Relaxed structures: amorphous C35H30Si21N14 at 2.375 g/cm³

A learned potential made each cell by melting and quenching, and DFT then relaxed it at 0 K.

A cell of the glass, at a fixed density (C45H38N18Si27), relaxed in r2SCAN+rVV10:
128
Lattice="10.3575 0 0 0 10.3575 0 0 0 10.3575" pbc="T T T"
H 8.908 6.691 0.145
H 2.437 4.207 0.206
Si 7.124 5.229 0.378
H 0.321 6.911 0.44
N 5.374 5.275 0.54
C 3.015 1.794 0.555
C 0.782 7.889 0.594
N 9.727 2.925 0.655
H 10.32 8.592 0.736
C 3.995 0.808 0.888
Si 0.226 1.382 0.867
Si 7.853 0.683 1.06
N 3.522 7.533 1.223
C 6.489 9.735 1.229
H 1.605 3.17 1.369
C 1.882 2.117 1.481
H 6.292 2.481 1.452
Si 7.409 8.035 1.557
N 9.436 0.357 1.671
Si 4.773 6.428 1.754
C 7.235 2.157 1.912
N 7.883 4.912 1.923
Si 8.692 3.364 2.026
C 4.104 0.128 2.087
Si 1.903 7.777 2.07
H 1.666 5.458 2.29
N 6.29 7.007 2.395
H 3.758 4.434 2.49
C 5.501 10.067 2.487
N 8.784 8.268 2.729
C 2.039 1.817 2.928
N 1.299 9.272 2.864
Si 9.854 9.683 2.941
H 5.42 9.114 2.995
C 4.101 5.321 3.056
H 10.046 5.497 3.088
C 1.702 6.206 3.108
Si 2.574 0.09 3.223
C 7.025 1.632 3.281
H 2.852 2.423 3.319
Si 6.996 5.63 3.277
H 1.12 2.102 3.446
N 9.509 3.076 3.428
C 6.051 0.703 3.537
C 5.355 4.908 3.824
C 0.288 6.129 3.758
C 2.92 5.71 3.975
Si 9.194 7.298 4.138
H 4.116 8.456 4.071
Si 8.677 1.879 4.186
H 6.48 8.636 4.163
N 9.366 0.264 4.32
H 1.811 3.873 4.368
H 0.331 5.488 4.641
N 8.008 6.074 4.627
H 3.24 6.51 4.643
C 2.604 4.462 4.845
C 5.131 4.081 4.853
H 6.074 7.151 4.94
C 5.992 8.228 5.044
C 3.799 3.559 5.099
C 4.544 8.567 5.083
C 2.87 10.32 5.099
Si 5.231 1.052 5.152
C 3.723 2.213 5.303
H 5.962 3.7 5.444
H 2.106 9.592 5.39
C 2.552 1.351 5.491
C 4.226 9.923 5.617
H 3.988 7.843 5.684
C 9.037 8.316 5.749
H 2.201 4.77 5.816
N 8.458 2.206 5.857
C 1.32 1.611 5.977
H 10.33 4.159 6.021
Si 9.315 10.17 5.987
H 1.036 2.656 6.075
H 1.193 7.941 6.163
H 1.103 6.194 6.336
H 4.694 6.405 6.349
Si 8.118 6.093 6.415
Si 7.184 8.597 6.374
Si 6.963 1.683 6.562
C 0.52 0.557 6.707
Si 9.278 3.418 6.722
C 0.74 7.133 6.743
H 4.202 9.868 6.706
C 9.541 7.304 6.792
H 1.145 10.024 6.804
C 7.627 10.283 7.024
N 8.012 4.527 7.052
H 3.379 1.866 7.579
C 6.972 7.191 7.623
H 2.727 9.97 7.599
Si 5.287 6.379 7.683
H 2.559 5.129 7.787
H 1.565 3.727 7.865
Si 6.811 3.807 8.055
N 5.377 4.671 8.114
N 9.855 2.73 8.215
H 4.657 9.075 8.193
Si 0.786 1.504 8.275
C 9.314 7.805 8.279
H 9.502 8.897 8.268
C 2.9 1.528 8.497
C 1.96 4.533 8.483
H 10.226 5.048 8.61
Si 0.707 7.193 8.6
C 2.877 10.305 8.63
Si 7.136 0.35 8.703
N 4.081 6.609 8.939
C 7.883 7.596 8.866
C 0.815 5.38 9.06
H 7.505 8.64 9.085
C 4.109 9.421 9.077
Si 4.408 4.975 9.515
C 1.637 9.843 9.46
Si 8.833 2.752 9.612
C 2.853 3.917 9.589
N 7.528 3.887 9.629
C 0.697 0.443 9.749
C 3.044 2.407 9.66
C 1.628 8.372 9.749
N 8.159 1.14 9.754
Si 3.421 7.893 9.86
H 0.674 5.14 10.118
Si 5.304 10.317 10.166
C 7.858 6.936 10.294

A cell of the glass, at a fixed density (C44H38N18Si26), relaxed in r2SCAN+rVV10:
126
Lattice="10.2697 0 0 0 10.2697 0 0 0 10.2697" pbc="T T T"
Si 1.106 5.18 0.011
H 3.386 0.132 0.094
Si 1.982 2.416 0.107
H 8.096 9.515 0.231
C 1.289 0.727 0.341
C 6.141 1.423 0.294
N 5.144 4.099 0.329
Si 9.473 3.469 0.602
N 2.764 5.524 0.582
H 5.856 8.454 0.682
C 2.541 10.233 0.769
Si 6.561 3.172 0.903
C 2.348 8.713 0.907
H 1.285 8.468 0.959
H 4.842 7.094 1.152
C 5.498 0.689 1.275
C 8.971 6.996 1.292
C 8.147 9.376 1.311
Si 3.776 4.383 1.366
C 0.011 4.913 1.449
N 9.353 2.083 1.624
N 2.736 3.029 1.559
C 5.577 7.926 1.594
H 10.14 8.811 1.596
H 2.906 0.42 1.684
H 6.829 6.204 1.782
H 7.413 10.033 1.77
Si 0.235 0.817 1.885
H 8.431 1.817 1.958
C 8.062 7.968 1.978
C 9.394 5.89 2.062
C 9.484 9.549 2.071
H 0.687 4.473 2.189
C 6.73 7.209 2.197
C 5.09 0.084 2.362
N 6.736 3.136 2.639
C 4.894 8.833 2.554
Si 3.034 8.522 2.75
N 4.431 4.81 2.927
C 8.817 8.68 3.154
Si 2.495 2.723 3.264
H 9.745 3.591 3.327
C 8.945 5.556 3.328
H 6.519 7.065 3.26
C 1.504 1.094 3.365
Si 5.315 3.448 3.592
H 5.265 8.573 3.557
H 8.266 6.219 3.838
H 9.462 8.106 3.804
H 8.098 9.252 3.752
C 2.464 10.097 3.846
N 4.059 2.313 3.921
N 2.901 7.151 3.929
Si 4.319 0.62 4.067
N 2.045 4.28 4.063
C 9.28 4.282 4.054
Si 3.391 5.467 4.146
H 0.832 1.228 4.226
Si 7.735 3.203 4.222
H 0.005 6.777 4.155
H 7.93 0.792 4.277
H 6.443 9.941 4.838
H 0.647 9.648 4.94
H 9.342 1.523 5.01
C 8.246 1.555 5.013
N 6.244 3.638 4.999
H 6.656 6.687 5.044
Si 0.659 4.672 5.069
C 1.728 9.5 5.086
C 0.428 6.589 5.156
Si 1.92 7.664 5.326
H 4.968 8.136 5.372
C 5.604 10.229 5.489
H 8.576 8.49 5.593
N 4.247 5.441 5.719
H 7.956 5.668 5.703
C 6.977 6.106 5.911
H 1.958 10.029 6.012
C 5.062 8.935 6.114
Si 5.834 4.766 6.177
C 9.812 6.822 6.31
C 7.775 1.098 6.392
H 5.825 1.887 6.545
C 8.884 7.96 6.501
H 4.045 9.122 6.471
C 6.271 0.889 6.631
C 1.068 4.183 6.893
H 2.396 1.471 6.987
N 2.456 7.32 6.981
Si 3.357 5.877 7.144
Si 7.297 7.264 7.253
C 8.739 0.726 7.359
C 5.79 8.389 7.359
C 2.446 4.323 7.478
Si 10.145 5.543 7.541
Si 9.271 9.252 7.724
N 8.953 4.285 7.761
H 5.143 7.597 7.754
H 3.301 0.277 7.913
C 9.86 1.392 7.881
N 6.139 4.206 7.86
C 2.571 1.089 8
Si 10.23 3.13 7.959
C 6.048 0.439 8.105
N 0.639 9.178 8.188
C 3.252 3.543 8.274
C 5.888 9.407 8.395
Si 1.568 7.781 8.452
N 4.342 6.011 8.587
Si 0.967 0.497 8.743
Si 7.61 4.665 8.694
H 6.849 2.234 8.786
N 7.706 6.429 8.772
C 3.144 2.2 8.881
Si 4.787 4.351 8.897
C 0.442 6.428 9.084
C 6.311 1.381 9.173
H 4.129 1.897 9.244
H 8.838 8.495 9.2
H 3.552 8.881 9.334
H 5.891 9.107 9.438
C 0.635 3.439 9.685
Si 9.056 7.022 9.764
C 2.857 8.174 9.8
Si 3.732 6.649 10.014
N 7.867 3.863 10.251

A cell of the glass, at a fixed density (C44H38N18Si27), relaxed in r2SCAN+rVV10:
127
Lattice="10.3314 0 0 0 10.3314 0 0 0 10.3314" pbc="T T T"
C 8.322 2.844 0.115
C 9.518 8.021 0.12
H 8.841 1.879 0.212
H 4.475 7.03 0.188
N 2.051 5.748 0.267
C 6.691 9.186 0.376
N 4.137 9.811 0.513
Si 2.467 10.136 0.578
H 6.581 1.146 0.786
Si 8.608 6.519 0.797
C 1.631 8.561 1.01
C 0.159 8.742 1.003
N 9.794 5.201 1.094
H 6.751 3.889 1.183
C 3.723 2.752 1.252
C 7.439 3.044 1.349
H 10.076 1.362 1.548
C 2.177 2.44 1.53
H 3.836 3.82 1.478
C 6.673 1.757 1.689
Si 1.082 5.295 1.651
N 6.334 8.805 1.669
C 1.838 0.964 1.925
Si 4.752 9.312 2.033
C 10.048 9.649 1.971
C 0.34 0.699 2.197
H 8.057 3.35 2.197
H 5.597 6.336 2.221
H 7.278 1.119 2.352
Si 4.988 1.947 2.413
C 1.679 3.628 2.399
Si 7.638 7.952 2.431
C 4.557 6.502 2.503
C 3.97 7.703 2.562
H 2.642 4.099 2.73
H 3.975 5.597 2.696
Si 2.182 7.927 2.693
C 8.927 9.299 2.779
N 4.377 0.418 2.962
N 1.342 6.43 3
H 9.423 6.581 3.003
H 0.082 1.021 3.218
Si 2.723 0.478 3.4
H 5.213 3.973 3.438
N 5.017 3.028 3.775
N 2.156 9.254 3.839
H 6.704 6.138 3.852
C 8.841 6.338 3.882
C 7.471 6.907 4.012
H 8.381 3.684 4.09
C 8.86 9.533 4.133
Si 1.608 3.182 4.158
H 7.694 2.102 4.396
H 5.016 8.685 4.44
N 2.324 1.7 4.594
Si 0.99 6.037 4.671
H 5.105 0.109 4.805
H 10.199 2.641 4.879
C 8.096 2.998 4.888
C 9.508 5.768 4.908
C 5.53 9.479 4.982
N 1.817 4.542 5.138
Si 7.329 9.347 5.147
H 6.859 4.681 5.249
C 9.951 9.735 5.196
Si 1.356 9.102 5.316
C 7.319 7.515 5.432
Si 5.296 3.046 5.48
C 9.348 2.622 5.671
C 7.019 3.706 5.745
N 1.526 7.362 5.659
H 6.331 7.238 5.83
H 9.596 9.021 5.998
H 5.404 9.262 6.045
N 4.327 4.251 6.227
H 4.704 5.195 6.202
C 8.931 5.809 6.239
Si 9.373 0.797 6.295
Si 2.74 1.347 6.256
C 4.579 1.578 6.381
H 0.267 4.18 6.361
C 8.281 7.03 6.457
C 7.678 0.182 6.552
H 6.939 0.968 6.626
Si 2.675 4.238 6.642
H 3.992 8.695 6.576
N 2.121 10.091 6.602
H 4.594 7.049 6.661
C 9.789 3.601 6.8
N 2.104 2.666 7.165
C 7.41 4.087 7.18
Si 2.249 7.16 7.221
C 4.003 7.817 7.204
C 8.833 4.732 7.269
C 5.065 1.146 7.505
H 6.663 4.789 7.563
C 8.543 7.835 7.555
N 10.33 0.887 7.735
H 7.388 3.202 7.829
N 2.375 5.482 7.754
Si 0.487 2.552 7.863
Si 7.601 9.311 7.954
Si 1.255 10.03 8.163
H 4.804 3.789 8.454
C 1.225 8.063 8.474
C 5.566 0.687 8.618
C 4.512 8.074 8.579
C 9.091 5.351 8.738
Si 9.832 7.248 8.726
H 7.195 6.573 9.059
H 5.872 1.448 9.337
Si 3.227 5.395 9.317
N 0.651 3.197 9.432
N 1.898 0.591 9.501
C 4.391 3.962 9.452
Si 5.25 9.429 9.502
H 7.677 2.686 9.571
C 7.798 5.804 9.561
C 3.965 7.092 9.551
H 4.259 1.82 9.679
H 7.129 4.963 9.76
Si 1.963 2.308 10.025
C 3.777 2.713 10.038
Si 9.628 4.13 10.026
Si 2.164 7.449 10.038
H 5.229 4.31 10.074
Si 8.313 9.46 10.082

A cell of the glass, at a fixed density (C45H39N17Si27), relaxed in r2SCAN+rVV10:
128
Lattice="10.3292 0 0 0 10.3292 0 0 0 10.3292" pbc="T T T"
N 4.424 3.064 0.242
C 1.496 8.032 0.214
N 6.093 0.819 0.26
C 9.848 1.765 0.323
N 2.908 5.419 0.383
Si 8.931 7.902 0.431
C 4.329 8.096 0.376
H 9.948 3.941 0.645
Si 5.755 6.88 0.587
C 1.789 9.449 0.59
C 0.27 3.042 0.66
H 7.178 3.564 0.687
H 8.53 10.16 0.712
H 0.87 9.968 0.86
C 8.95 1.524 1.278
C 4.087 9.006 1.521
C 2.876 9.621 1.635
Si 4.146 2.948 1.941
Si 6.427 1.058 1.985
Si 2.924 5.518 2.135
N 2.64 2.187 2.159
C 6.435 7.342 2.154
H 0.214 0.44 2.306
C 8.124 1.745 2.269
Si 1.016 2.684 2.322
H 8.437 4.414 2.313
C 9.197 8.323 2.255
H 3.31 6.908 2.444
H 10.268 8.503 2.369
H 8.675 9.261 2.457
H 0.623 5.887 2.635
Si 2.54 0.62 2.825
N 5.22 1.952 2.824
N 4.078 4.425 2.814
Si 5.453 8.73 2.795
C 7.407 6.752 2.935
N 0.737 0.925 3.046
N 6.584 10.017 3.043
C 7.804 4.382 3.199
C 1.398 5.317 3.167
H 9.362 6.36 3.164
C 8.745 7.27 3.228
H 1.734 8.281 3.185
C 7.106 5.477 3.535
C 0.785 3.949 3.634
C 8.288 2.053 3.714
H 10.054 4.135 3.788
C 7.867 3.277 4.075
N 3.406 0.437 4.279
C 1.733 8.247 4.286
N 4.75 8.29 4.331
Si 4.758 1.537 4.485
Si 4.49 4.541 4.515
Si 10.266 0.314 4.565
C 6.11 5.502 4.637
H 1.846 2.331 4.749
Si 1.868 6.409 4.678
Si 7.189 10.198 4.664
C 8.6 1.074 4.755
C 1.333 3.282 4.91
C 0.421 8.842 4.876
Si 3.31 9.127 4.903
Si 9.166 7.834 5.007
H 7.71 3.487 5.128
Si 5.126 6.94 5.345
N 4.454 3.017 5.383
H 2.063 3.897 5.416
H 8.939 5.503 5.356
N 5.872 0.655 5.474
H 6.583 5.059 5.524
C 3.537 5.872 5.467
N 7.766 8.782 5.478
H 0.541 3.103 5.634
C 0.6 6.002 5.967
C 9.449 6.241 6.015
C 0.569 9.872 5.981
C 8.605 1.655 6.187
H 9.312 2.486 6.281
H 7.623 2.04 6.464
H 1.456 9.93 6.583
C 3.285 9.099 6.771
H 8.893 0.894 6.908
N 5.832 7.41 6.891
H 2.876 1.905 7.002
C 1.144 5.296 7.039
H 1.602 7.737 6.985
Si 4.03 2.809 7.125
Si 7.179 8.5 7.063
Si 5.54 0.538 7.164
H 6.663 5.415 7.208
Si 2.949 5.519 7.216
H 7.127 3.72 7.426
C 3.994 9.973 7.496
C 2.423 8.164 7.572
Si 8.999 5.457 7.715
C 7.263 4.736 7.804
H 1.198 0.687 7.88
C 0.286 4.699 7.946
H 8.198 7.87 7.915
N 6.776 9.972 7.895
N 5.305 2.021 8.016
H 0.698 2.354 8.071
N 3.636 4.184 8.058
C 3.238 7.017 8.239
H 9.678 9.68 8.24
H 1.906 8.754 8.334
Si 5.092 7.141 8.426
C 0.956 1.439 8.62
H 3.781 9.983 8.578
H 0.668 4.239 8.845
H 1.865 1.663 9.195
C 9.46 10.175 9.188
C 6.874 4.888 9.295
C 10.176 0.96 9.494
H 8.033 3.097 9.562
C 5.526 5.602 9.564
Si 6.672 9.771 9.639
Si 5.71 2.269 9.702
Si 4.05 4.524 9.74
C 5.554 8.35 9.777
C 7.076 3.492 9.922
H 0.445 6.389 9.943
Si 8.43 5.793 10.015
H 2.132 9.965 10.008
Si 2.936 7.071 10.068
C 8.464 9.593 10.1
H 1.093 3.222 10.294
C 0.333 7.417 10.306

A cell of the glass, at a fixed density (C45H38N18Si27), relaxed in r2SCAN+rVV10:
128
Lattice="10.3575 0 0 0 10.3575 0 0 0 10.3575" pbc="T T T"
C 5.857 4.269 0.016
N 6.865 1.54 0.077
H 1.338 9.136 0.227
H 3.076 9.223 0.219
H 1.751 2.534 0.317
Si 6.785 7.117 0.307
C 9.939 0.029 0.403
C 0.835 3.107 0.499
H 5.184 9.952 0.721
C 0.61 9.634 0.829
N 4.225 2.182 0.906
C 2.187 5.3 0.931
H 4.452 7.24 0.861
H 3.921 1.217 1.02
H 0.167 2.404 1.012
H 2.032 6.351 1.182
C 1.094 4.311 1.412
C 9.131 0.395 1.543
Si 7.507 1.255 1.711
Si 6.302 4.652 1.75
Si 9.697 5.023 1.841
N 6.727 6.415 1.893
C 2.469 4.394 2.089
H 8.926 8.123 2.111
H 6.601 9.366 2.128
Si 3.815 3.139 2.313
C 7.99 4.093 2.317
C 0.62 9.575 2.342
C 9.695 7.591 2.674
H 4.049 9.754 2.7
C 9.66 10.253 2.697
C 7.845 2.679 2.789
C 3.041 9.367 2.798
C 6.78 10.245 2.753
C 1.914 10.255 2.757
C 0.531 8.167 2.885
H 1.004 1.768 3.001
N 5.141 4.063 2.995
H 2.54 4.968 3.003
C 1.939 1.216 3.065
Si 7.68 5.773 3.245
C 9.399 6.269 3.182
H 5.873 0.094 3.333
C 2.87 8.063 3.293
C 1.612 7.516 3.541
H 5.002 7.924 3.496
C 3.121 1.959 3.56
Si 8.247 9.891 3.871
H 3.896 1.292 3.956
H 1.612 5.337 4.029
C 4.065 7.618 3.961
H 7.1 8.015 4.084
Si 7.597 2.179 4.426
H 2.803 2.61 4.384
H 9.934 3.466 4.401
C 1.42 6.32 4.472
H 6.057 6.556 4.587
Si 5.648 4.331 4.712
N 7.828 8.415 4.666
C 6.756 5.734 4.754
Si 10.02 5.911 4.883
H 0.587 9.681 4.911
N 8.103 0.723 5.119
H 4.342 9.517 5.07
C 9.887 4.109 5.289
C 4.084 7.283 5.294
H 1.01 1.664 5.354
N 6.463 2.92 5.435
H 5.344 0.913 5.829
H 8.938 3.953 5.819
C 5.057 9.253 5.837
H 2.792 9.911 5.811
Si 2.543 6.577 5.859
H 3.619 2.103 5.995
H 0.326 3.793 5.963
C 0.66 9.969 5.958
C 5.15 7.928 6.08
C 0.539 1.113 6.183
N 4.538 4.558 6.161
Si 7.867 7.651 6.214
H 9.88 1.485 6.26
N 9.41 6.778 6.318
C 5.631 0.066 6.463
H 10.237 9.452 6.517
Si 7.479 0.191 6.641
C 2.024 9.681 6.555
H 2.192 8.664 6.897
Si 3.805 3.153 7.003
C 6.152 7.219 6.958
Si 6.576 2.844 7.182
Si 5.592 5.47 7.31
N 8.158 9.104 7.276
C 1.326 1.345 7.447
N 1.754 6.576 7.393
N 7.69 1.602 7.621
C 2.149 0.297 7.695
C 2.154 3.624 7.675
N 6.952 4.432 7.694
Si 0.01 6.742 7.708
H 6.213 7.727 7.922
C 1.194 2.702 7.98
Si 4.902 0.531 8.123
C 5.035 2.38 8.203
H 4.507 8 8.261
Si 1.903 5.239 8.475
H 10.203 0.425 8.652
C 3.152 0.069 8.762
N 0.139 5.269 8.864
Si 8.645 8.993 8.937
N 9.848 7.713 9.028
Si 10.335 3.501 9.224
H 2.342 8.415 9.181
Si 8.159 1.641 9.27
C 4.514 8.306 9.303
C 9.413 0.288 9.403
Si 7.416 4.506 9.351
H 3.004 0.856 9.514
N 8.671 3.293 9.464
C 3.189 9.031 9.506
Si 4.637 5.467 9.572
N 7.88 6.083 9.74
Si 5.803 9.6 9.782
H 2.943 3.905 9.918
C 2.874 4.999 9.98
Si 5.427 2.53 10.082
Si 9.555 6.305 10.111
N 7.311 8.697 10.05
C 4.944 7.157 10.237

A cell of the glass, at a fixed density (C44H38N18Si26), relaxed in r2SCAN+rVV10:
126
Lattice="10.2697 0 0 0 10.2697 0 0 0 10.2697" pbc="T T T"
H 9.104 8.077 0.092
H 2.033 9.473 0.069
C 2.901 6.85 0.247
C 8.724 5.228 0.279
H 0.765 6.746 0.457
H 9.411 2.088 0.727
H 10.261 9.658 0.687
C 0.065 1.544 0.918
H 9.062 4.383 0.879
H 8.725 6.097 0.948
N 6.091 7.886 1.025
C 4.589 0.167 1.114
N 6.135 5.097 1.298
C 5.215 1.597 1.434
C 2.828 3.278 1.417
C 10.027 0.122 1.46
C 3.508 6.629 1.538
H 3.619 0.039 1.63
H 2.801 4.327 1.743
Si 5.306 6.509 1.737
C 8.646 10.215 1.786
Si 5.728 9.241 1.978
C 7.429 10.126 1.98
Si 1.161 2.583 2.062
H 0.97 6.35 2.116
N 7.58 2.896 2.315
H 0.401 10.114 2.304
Si 6.691 1.525 2.551
H 8.931 7.062 2.615
Si 4.036 2.504 2.69
N 0.044 3.694 2.847
Si 6.504 4.292 2.796
C 2.956 6.471 2.783
H 1.572 1.441 2.906
C 1.527 6.329 3.053
H 9.072 8.733 3.142
H 10.047 1.005 3.464
Si 8.768 3.351 3.493
N 5.046 3.69 3.501
N 5.374 6.431 3.502
C 9.088 7.707 3.487
N 5.326 9.012 3.664
N 7.808 4.756 3.811
N 3.683 1.232 3.93
Si 0.99 4.708 3.937
C 3.928 6.262 3.905
H 1.554 9.321 3.879
N 6.436 1.078 4.197
C 2.345 3.618 4.31
Si 0.465 7.284 4.307
Si 4.958 0.23 4.497
C 9.84 0.944 4.522
Si 6.16 7.664 4.474
Si 3.899 4.478 4.576
C 8.001 7.497 4.552
H 3.68 6.94 4.735
H 9.331 10.258 4.705
C 1.471 8.814 4.858
Si 2.46 1.957 4.996
C 8.927 2.193 4.954
H 2.461 8.36 4.975
Si 8.324 5.703 5.098
C 10.203 5.701 5.186
C 0.863 1.013 5.391
H 8.26 8.134 5.408
Si 7.337 1.458 5.628
C 1.374 9.932 5.955
N 5.961 7.595 6.247
H 2.417 10.099 6.232
N 4.793 10.21 6.204
H 3.312 5.662 6.275
Si 10.143 2.291 6.365
C 3.867 4.721 6.415
H 7.352 9.259 6.421
N 6.179 2.354 6.586
N 3.157 2.07 6.658
C 7.88 5.084 6.845
C 7.638 10.243 6.763
Si 9.975 5.298 6.969
Si 4.84 8.692 7.023
Si 4.718 1.474 7.083
H 10.084 8.964 7.059
C 3.437 7.574 7.194
Si 2.626 3.616 7.327
C 0.663 3.736 7.3
C 5.049 4.932 7.333
Si 6.385 6.213 7.283
H 3.859 6.595 7.317
C 0.686 9.581 7.275
Si 6.514 3.759 7.48
H 0.313 0.232 7.719
H 8.287 7.239 7.84
C 2.313 7.792 7.815
C 9.393 2.025 8.038
C 7.853 0.091 8.093
C 0.022 6.775 8.097
C 1.588 8.927 8.293
H 4.673 5.042 8.354
C 9.195 7.488 8.358
C 8.429 1.319 8.65
C 0.065 3.054 8.598
C 1.28 7.309 8.705
N 5.083 8.883 8.739
N 4.821 1.311 8.796
N 6.514 6.473 9.037
H 0.883 2.521 9.087
H 1.877 0.572 9.236
C 2.716 3.801 9.22
C 7.762 9.306 9.21
N 6.443 3.572 9.274
H 9.932 3.731 9.348
H 9.936 9.219 9.324
C 2.299 9.834 9.332
C 9.072 8.557 9.369
H 1.799 4.32 9.523
Si 4.186 10.136 9.52
Si 6.357 8.09 9.562
H 8.158 1.554 9.677
H 3.634 7.007 9.723
H 9.431 5.439 9.757
Si 5.143 2.549 9.986
Si 6.957 5.05 10.05
C 1.62 6.926 10.084
H 7.65 9.937 10.089
H 0.533 1.378 10.227
C 3.403 3.278 10.262
